Relaxed structures: CdTe/Hg0.6875Zn0.125Cd0.0625Mg0.125Te on CdTe(001)

Each layer is strained to the substrate's lattice, and an alloy is one quasirandom cell.

Bulk Hg0.6875Zn0.125Cd0.0625Mg0.125Te, strained in its (001) plane (1 Cd, 11 Hg, 2 Mg, 16 Te and 2 Zn atoms), relaxed in r2SCAN+rVV10:
32
Lattice="9.232 0 0 0 9.232 0 0 0 12.7636" pbc="T T T"
Hg 9.191 0.021 0.747
Mg 4.608 0.001 0.766
Hg 4.638 4.586 0.763
Hg 9.215 4.587 0.754
Te 2.307 0.004 2.334
Te 6.878 0.008 2.372
Te 2.317 4.617 2.382
Te 6.922 4.622 2.431
Hg 2.35 2.293 3.998
Cd 6.899 2.29 4.015
Hg 2.34 6.946 4.021
Hg 6.891 6.954 4.034
Te 0.005 2.31 5.579
Te 9.226 6.925 5.619
Te 4.624 2.205 5.685
Te 4.623 7.04 5.724
Zn 4.643 0.03 7.218
Hg 9.183 0.022 7.229
Hg 4.649 4.607 7.21
Hg 9.198 4.598 7.221
Te 2.411 0.007 8.672
Te 6.806 0.083 8.804
Te 2.31 4.621 8.789
Te 6.924 4.514 8.902
Zn 6.895 2.277 10.34
Mg 6.922 6.929 10.316
Hg 2.335 2.277 10.359
Hg 2.35 6.97 10.35
Te 9.123 2.296 11.827
Te 4.731 2.27 11.896
Te 9.218 6.926 11.902
Te 4.675 6.947 11.957

A superlattice of the two layers (26 Cd, 17 Hg, 3 Mg, 48 Te and 2 Zn atoms), relaxed in r2SCAN:
96
Lattice="9.232 0 0 0 9.232 0 0 0 38.7295" pbc="T T T"
Cd 0.005 4.618 0.848
Cd 0.007 0 0.854
Cd 4.607 0 0.856
Cd 4.606 4.618 0.861
Te 2.308 0 2.489
Te 6.923 -0.001 2.472
Te 2.303 4.619 2.488
Te 6.925 4.621 2.473
Cd 2.306 2.311 4.111
Cd 6.924 2.311 4.099
Cd 2.307 6.925 4.113
Cd 6.925 6.926 4.103
Te 4.619 2.31 5.731
Te 9.228 2.309 5.734
Te 4.619 6.924 5.733
Te 9.229 6.925 5.737
Cd 4.617 0.001 7.357
Cd 9.23 0.001 7.36
Cd 4.617 4.617 7.359
Cd 9.23 4.617 7.362
Te 2.308 0.001 8.985
Te 6.923 0.001 8.987
Te 2.309 4.616 8.986
Te 6.923 4.616 8.989
Cd 2.308 2.308 10.612
Cd 6.924 2.308 10.613
Cd 2.308 6.925 10.612
Cd 6.924 6.925 10.613
Te 0 2.309 12.239
Te 4.616 2.307 12.24
Te 0 6.923 12.24
Te 4.616 6.926 12.24
Cd -0.001 0.001 13.864
Cd 4.617 0 13.869
Cd 4.616 4.616 13.863
Cd 9.23 4.615 13.867
Te 2.306 -0.001 15.492
Te 6.927 0 15.496
Te 2.31 4.617 15.489
Te 6.921 4.616 15.493
Cd 2.317 2.313 17.113
Cd 6.917 2.312 17.121
Cd 2.314 6.92 17.117
Cd 6.919 6.92 17.122
Te 0.005 2.325 18.737
Te 0.003 6.905 18.736
Te 4.613 6.947 18.748
Te 4.613 2.271 18.754
Mg 4.605 9.219 20.344
Hg 9.225 9.229 20.349
Hg 0.003 4.614 20.408
Hg 4.616 4.608 20.359
Te 6.883 0.004 21.93
Te 2.334 9.219 21.949
Te 2.33 4.633 22.029
Te 6.904 4.625 22.014
Hg 2.36 2.283 23.596
Cd 6.896 2.282 23.587
Hg 6.89 6.961 23.616
Hg 2.353 6.956 23.654
Te 9.23 2.308 25.158
Te 9.216 6.924 25.212
Te 4.636 2.198 25.279
Te 4.642 7.043 25.332
Zn 4.647 0.031 26.82
Hg 9.171 0.024 26.809
Hg 4.654 4.6 26.802
Hg 9.189 4.592 26.808
Te 2.406 0.005 28.246
Te 6.805 0.084 28.395
Te 2.309 4.621 28.368
Te 6.922 4.522 28.499
Hg 2.342 2.274 29.928
Zn 6.894 2.277 29.924
Mg 6.905 6.942 29.902
Hg 2.352 6.972 29.925
Te 9.124 2.28 31.384
Te 4.732 2.262 31.473
Te 9.208 6.94 31.456
Te 4.67 6.957 31.542
Hg 9.203 4.584 33.033
Mg 4.62 0.007 33.113
Hg 9.183 0.019 33.084
Hg 4.641 4.583 33.092
Te 2.307 0.017 34.656
Te 6.88 0.012 34.726
Te 2.29 4.604 34.658
Te 6.942 4.612 34.734
Hg 2.314 2.31 36.31
Hg 2.305 6.928 36.282
Hg 6.923 6.931 36.348
Cd 6.933 2.306 36.355
Te 0.012 2.306 37.965
Te 4.613 2.314 37.964
Te 0.016 6.928 37.954
Te 4.594 6.921 37.955
